Relaxed surfaces of Ca9Y2O12 (Cmcm)

Miller indices refer to the conventional cell with roughly a = 3.4 Å, b = 11.2 Å, c = 34.1 Å. A slab's termination, or an adsorbate's site, needn't be the most stable one. Unless it was free, the lattice is the bulk crystal's, which may come from another functional.

A (001) slab (18 Ca, 24 O and 4 Y atoms), relaxed in r2SCAN with the first 32 atoms held:
46
Lattice="3.3486 0 0 1.6743 5.5986 0 0 0 47.9523" pbc="T T F"
Ca 3.349 2.044 12.566
O 1.674 0.504 13.28
Ca 1.674 4.586 13.99
O 3.349 3.059 14.727
Ca 1.674 1.525 15.457
O 0 0 16.178
Ca 3.349 4.073 16.898
O 1.674 2.539 17.628
Ca 3.349 1.013 18.365
O 3.349 5.094 19.075
Ca 1.674 3.555 19.789
O 3.349 2.057 20.571
Ca 1.674 0.512 21.296
O 1.674 4.493 21.941
Y 3.349 3.131 22.824
O 1.674 1.669 23.247
Ca 3.349 0.286 24.705
O 3.349 4.282 24.705
O 1.674 1.669 26.163
Y 3.349 3.131 26.587
O 1.674 4.493 27.47
Ca 1.674 0.512 28.114
O 3.349 2.057 28.84
Ca 1.674 3.555 29.621
O 3.349 5.094 30.335
Ca 3.349 1.013 31.045
O 1.674 2.539 31.782
Ca 3.349 4.073 32.512
O 0 0 33.233
Ca 1.674 1.525 33.954
O 3.349 3.059 34.684
Ca 1.674 4.586 35.421
O 1.674 1.228 7.822
Ca 1.674 5.498 8.051
O 3.349 3.964 9.071
Y 1.674 2.481 9.484
O 3.349 1.073 10.399
Ca 3.349 5.082 11.093
O 1.674 3.551 11.808
O 1.674 0.499 36.115
Ca 3.349 2.024 36.816
O 1.674 3.527 37.646
Ca 3.349 5.126 38.429
O 3.349 1.109 38.934
Y 1.674 2.574 39.724
O 3.349 3.765 40.21

A (001) slab (36 Ca, 48 O and 8 Y atoms), relaxed in r2SCAN:
92
Lattice="3.3486 0 0 0 11.1971 0 0 0 49.4105" pbc="T T F"
O 1.674 1.11 7.735
Ca 0 11.05 8.024
O 1.674 9.397 9.021
O 0 3.848 9.195
Y 1.674 2.542 9.287
Y 0 8.101 9.768
O 0 0.983 10.354
O 1.674 6.767 10.469
Ca 0 5.025 11.001
Ca 1.674 10.767 11.048
O 0 9.109 11.719
O 1.674 3.577 11.857
Ca 0 2.074 12.468
Ca 1.674 7.597 12.65
O 1.674 0.485 13.238
O 0 6.133 13.321
Ca 1.674 4.573 13.98
Ca 0 10.208 13.996
O 0 3.053 14.726
O 1.674 8.675 14.724
Ca 1.674 1.541 15.425
Ca 0 7.121 15.489
O 0 0.002 16.158
O 1.674 5.61 16.198
Ca 0 4.075 16.894
Ca 1.674 9.684 16.901
O 1.674 2.542 17.622
O 0 8.15 17.635
Ca 0 1.022 18.354
Ca 1.674 6.615 18.377
O 0 5.1 19.081
O 1.674 10.701 19.071
Ca 1.674 3.56 19.788
Ca 0 9.163 19.792
O 0 2.063 20.567
O 1.674 7.665 20.575
Ca 1.674 0.521 21.293
Ca 0 6.117 21.301
O 1.674 4.499 21.941
O 0 10.1 21.942
Y 0 3.137 22.824
Y 1.674 8.737 22.825
O 1.674 1.675 23.245
O 0 7.275 23.25
Ca 0 0.293 24.702
O 0 4.29 24.704
Ca 1.674 5.892 24.708
O 1.674 9.888 24.707
O 1.674 1.676 26.161
O 0 7.273 26.166
Y 0 3.138 26.585
Y 1.674 8.736 26.587
O 1.674 4.501 27.469
O 0 10.097 27.47
Ca 1.674 0.519 28.109
Ca 0 6.12 28.118
O 0 2.066 28.835
O 1.674 7.662 28.843
Ca 1.674 3.564 29.619
Ca 0 9.159 29.623
O 0 5.103 30.34
O 1.674 10.699 30.329
Ca 0 1.017 31.033
Ca 1.674 6.621 31.056
O 1.674 2.552 31.776
O 0 8.141 31.788
Ca 0 4.085 32.509
Ca 1.674 9.673 32.516
O 0 0.012 33.212
O 1.674 5.601 33.252
Ca 1.674 1.522 33.921
Ca 0 7.14 33.986
O 0 3.077 34.686
O 1.674 8.651 34.684
Ca 1.674 4.61 35.414
Ca 0 10.172 35.43
O 1.674 0.534 36.09
O 0 6.083 36.173
Ca 0 1.999 36.76
Ca 1.674 7.673 36.942
O 0 9.176 37.553
O 1.674 3.511 37.691
Ca 0 5.169 38.362
Ca 1.674 10.624 38.409
O 0 1.168 38.942
O 1.674 6.582 39.057
Y 1.674 2.503 39.642
Y 0 8.141 40.124
O 1.674 9.446 40.215
O 0 3.798 40.39
Ca 1.674 5.451 41.386
O 0 6.708 41.676
